Relaxed crystal structures

SrNi2Pt3 (P6/mmm), relaxed in r2SCAN:
{"group": "P6/mmm", "cell": {"a": 5.399, "c": 4.02}, "sites": [["Sr", "1a", 0, 0, 0], ["Ni", "2c", "1/3", "2/3", 0], ["Pt", "3g", 0.5, 0, 0.5]]}

SrNi2Pd3 (P6/mmm), relaxed in r2SCAN:
{"group": "P6/mmm", "cell": {"a": 5.403, "c": 4.044}, "sites": [["Sr", "1a", 0, 0, 0], ["Ni", "2c", "1/3", "2/3", 0], ["Pd", "3g", 0.5, 0, 0.5]]}

ThMn5 (Amm2), relaxed in r2SCAN:
{"group": "Amm2", "cell": {"a": 4.329, "b": 5.439, "c": 9.244}, "sites": [["Th", "2a", 0, 0, 0], ["Mn", "2a", 0, 0, 0.3302], ["Mn", "2a", 0, 0, 0.666], ["Mn", "2b", 0.5, 0, 0.4702], ["Mn", "4e", 0.5, 0.244, 0.2169]]}

CaNi5 (P6/mmm), relaxed in PBE:
{"group": "P6/mmm", "cell": {"a": 4.935, "c": 3.938}, "sites": [["Ca", "1a", 0, 0, 0], ["Ni", "2c", "1/3", "2/3", 0], ["Ni", "3g", 0.5, 0, 0.5]]}
